Relaxed crystal structures

Re2AlSi (P4/mmm), relaxed in r2SCAN:
{"group": "P4/mmm", "cell": {"a": 2.982, "c": 6.113}, "sites": [["Al", "1a", 0, 0, 0], ["Si", "1b", 0, 0, 0.5], ["Re", "2h", 0.5, 0.5, 0.2712]]}

Re2AlSi (P21), relaxed in r2SCAN:
{"group": "P2_1", "cell": {"a": 4.836, "b": 4.829, "c": 4.802, "beta": 88.77}, "sites": [["Re", "2a", 0.1523, 0.137, 0.8975], ["Re", "2a", 0.626, 0.364, 0.6258], ["Al", "2a", 0.8574, 0.8535, 0.5953], ["Si", "2a", 0.332, 0.6531, 0.8986]]}
